Relaxed structures: P4/nmm NdOCl(001) on Fd-3m ZnGa2O4(100)

2 cells of NdOCl(001) on 1 of ZnGa2O4(100), with [1-10] along [011]; the film is strained by +3.2% and +3.2% in the plane and −3.7% along its normal. The learned potential PET-MAD placed the film on the substrate, for up to three pairs of terminations. DFT then relaxed up to 6 Å on each side of the interface, with the rest of the substrate held and the rest of the film rigid, and the same atoms of each slab alone.

The interface (12 Cl, 18 Ga, 12 Nd, 48 O and 9 Zn atoms), relaxed in r2SCAN+rVV10:
99
Lattice="5.8848 0 0 0 5.8848 0 0 0 51.84" pbc="T T F"
O 1.332 3.342 6.628
O 4.409 5.254 7.016
Ga 5.814 4.226 7.1
Zn 2.412 2.984 8.096
Ga 4.343 5.882 8.817
O 5.83 1.241 8.946
O 2.846 1.336 9.034
O 0.041 4.487 9.032
O 2.821 4.586 9.172
Ga 1.335 0.024 9.262
Zn 5.871 2.815 10.098
O 4.246 0.009 10.977
O 1.597 0.03 11.14
Ga 2.969 1.47 11.129
Ga 2.954 4.426 11.13
O 1.618 2.926 11.214
O 4.271 2.94 11.213
Zn 5.804 0 12.174
O 2.942 1.605 13.109
O 2.942 4.279 13.109
Ga 1.471 2.942 13.204
Ga 4.414 2.942 13.204
O 0 1.605 13.299
O 0 4.279 13.299
Zn 2.942 0 14.244
O 1.337 2.942 15.189
O 4.548 2.942 15.189
Ga 0 1.471 15.284
Ga 0 4.414 15.284
O 1.337 0 15.379
O 4.548 0 15.379
Zn 2.942 2.942 16.325
O 0 1.337 17.27
O 0 4.548 17.27
Ga 1.471 0 17.365
Ga 4.414 0 17.365
O 2.942 1.337 17.46
O 2.942 4.548 17.46
Zn 0 2.942 18.405
O 1.605 0 19.351
O 4.279 0 19.351
Ga 2.942 1.471 19.446
Ga 2.942 4.414 19.446
O 1.605 2.942 19.541
O 4.279 2.942 19.541
Zn 0.003 5.825 20.486
O 2.951 1.622 21.43
O 2.944 4.27 21.434
O 5.874 1.603 21.541
Ga 1.464 2.952 21.53
Ga 4.421 2.964 21.507
O 0.001 4.247 21.659
Zn 3.052 0 22.53
Ga 5.831 1.365 23.439
O 1.295 2.847 23.523
O 1.371 0.016 23.607
O 4.546 2.871 23.553
O 4.63 5.837 23.647
Ga 5.826 4.355 23.779
Zn 2.917 2.621 24.596
Ga 1.687 5.794 25.446
O 0.472 4.478 25.643
O 2.851 1.179 25.822
Cl 5.842 1.486 26.541
Cl 3.334 4.125 26.515
Nd 0.205 4.188 28.012
Nd 3.222 1.319 28.099
O 1.703 5.689 29.083
O 1.704 2.766 29.161
O 4.658 2.774 29.216
O 4.658 5.682 29.165
Nd 0.255 1.268 30.276
Nd 3.163 4.244 30.291
Cl 3.183 1.288 31.588
Cl 0.241 4.23 31.588
Cl 0.24 1.287 33.279
Cl 3.183 4.229 33.279
Nd 3.181 1.288 34.58
Nd 0.238 4.231 34.58
O 1.71 2.76 35.693
O 4.65 2.76 35.692
O 1.708 5.702 35.692
O 4.652 5.702 35.693
Nd 0.239 1.291 36.803
Nd 3.182 4.233 36.803
Cl 3.183 1.288 38.104
Cl 0.241 4.23 38.104
Cl 0.24 1.287 39.795
Cl 3.183 4.229 39.795
Nd 3.181 1.289 41.163
Nd 0.238 4.231 41.163
O 1.713 2.759 42.337
O 4.654 2.761 42.336
O 1.712 5.704 42.336
O 4.656 5.701 42.337
Nd 0.242 1.293 43.519
Nd 3.184 4.235 43.519
Cl 3.182 1.284 44.916
Cl 0.239 4.226 44.916

The strained slab of P4/nmm NdOCl(001) alone (12 Cl, 12 Nd and 12 O atoms), relaxed in r2SCAN+rVV10:
36
Lattice="5.8848 0 0 0 5.8848 0 0 0 32" pbc="T T F"
Cl 0.187 1.307 6.955
Cl 3.129 4.249 6.955
Nd 3.13 1.311 8.347
Nd 0.188 4.254 8.347
O 1.659 2.781 9.466
O 4.601 2.781 9.466
O 1.659 5.724 9.466
O 4.601 5.724 9.466
Nd 0.187 1.31 10.585
Nd 3.13 4.253 10.585
Cl 3.13 1.309 11.896
Cl 0.187 4.252 11.896
Cl 0.187 1.309 13.587
Cl 3.129 4.251 13.587
Nd 3.128 1.31 14.887
Nd 0.185 4.253 14.887
O 1.656 2.781 16
O 4.597 2.781 15.999
O 1.654 5.724 15.999
O 4.598 5.724 16
Nd 0.186 1.313 17.111
Nd 3.129 4.255 17.111
Cl 3.13 1.309 18.412
Cl 0.187 4.252 18.412
Cl 0.187 1.309 20.103
Cl 3.129 4.251 20.103
Nd 3.128 1.311 21.471
Nd 0.185 4.253 21.471
O 1.66 2.781 22.645
O 4.601 2.783 22.643
O 1.659 5.725 22.643
O 4.602 5.723 22.645
Nd 0.189 1.315 23.826
Nd 3.131 4.257 23.826
Cl 3.129 1.306 25.224
Cl 0.186 4.248 25.224

The interface (12 Cl, 18 Ga, 12 Nd, 48 O and 9 Zn atoms), relaxed in r2SCAN+rVV10:
99
Lattice="5.8848 0 0 0 5.8848 0 0 0 51.84" pbc="T T F"
O 1.43 2.676 6.714
O 4.224 3.878 6.733
Ga 5.842 3.439 7.076
Zn 2.922 2.997 7.769
O 0.058 4.543 8.822
O 5.827 1.24 8.871
O 2.95 1.308 8.995
Ga 4.431 5.833 9.02
Ga 1.42 0.058 9.074
O 2.896 4.616 9.078
Zn 0.006 2.873 10
O 1.605 0.027 11.007
Ga 2.963 1.48 11.032
O 4.273 5.873 10.979
O 1.61 2.937 11.129
O 4.279 2.945 11.126
Ga 2.927 4.418 11.05
Zn 5.872 0.001 12.115
O 2.942 1.605 13.027
O 2.942 4.279 13.027
Ga 1.471 2.942 13.122
Ga 4.414 2.942 13.122
O 0 1.605 13.217
O 0 4.279 13.217
Zn 2.942 0 14.162
O 1.337 2.942 15.108
O 4.548 2.942 15.108
Ga 0 1.471 15.203
Ga 0 4.414 15.203
O 1.337 0 15.298
O 4.548 0 15.298
Zn 2.942 2.942 16.243
O 0 1.337 17.188
O 0 4.548 17.188
Ga 1.471 0 17.283
Ga 4.414 0 17.283
O 2.942 1.337 17.378
O 2.942 4.548 17.378
Zn 0 2.942 18.323
O 1.605 0 19.269
O 4.279 0 19.269
Ga 2.942 1.471 19.364
Ga 2.942 4.414 19.364
O 1.605 2.942 19.459
O 4.279 2.942 19.459
Zn 0.003 0.061 20.408
O 2.951 4.264 21.347
O 2.944 1.615 21.351
Ga 4.421 2.922 21.428
Ga 1.464 2.934 21.451
O 5.875 4.283 21.459
O 0.002 1.64 21.576
Zn 3.051 0.001 22.451
O 1.297 3.039 23.441
Ga 5.832 4.521 23.359
O 4.546 3.016 23.471
O 1.371 5.871 23.526
O 4.631 0.05 23.562
Ga 5.826 1.533 23.701
Zn 2.917 3.265 24.52
Ga 1.685 0.091 25.368
O 0.475 1.412 25.561
O 2.855 4.712 25.741
Cl 3.338 1.765 26.433
Cl 5.844 4.402 26.446
Nd 0.216 1.712 27.934
Nd 3.233 4.581 28.02
O 1.714 0.209 29
O 4.67 0.217 29.081
O 1.714 3.134 29.078
O 4.669 3.125 29.133
Nd 3.174 1.655 30.212
Nd 0.267 4.632 30.199
Cl 0.252 1.67 31.504
Cl 3.195 4.612 31.504
Cl 3.194 1.669 33.195
Cl 0.252 4.611 33.195
Nd 0.25 1.671 34.496
Nd 3.193 4.613 34.496
O 1.721 0.199 35.609
O 4.662 0.199 35.608
O 1.719 3.142 35.608
O 4.664 3.142 35.609
Nd 3.194 1.673 36.719
Nd 0.251 4.615 36.719
Cl 0.252 1.67 38.02
Cl 3.195 4.612 38.02
Cl 3.194 1.669 39.711
Cl 0.252 4.611 39.711
Nd 0.25 1.671 41.079
Nd 3.193 4.614 41.079
O 1.725 0.199 42.254
O 4.666 0.201 42.252
O 1.724 3.143 42.252
O 4.667 3.141 42.254
Nd 3.196 1.675 43.434
Nd 0.254 4.617 43.434
Cl 0.251 1.666 44.832
Cl 3.194 4.608 44.832
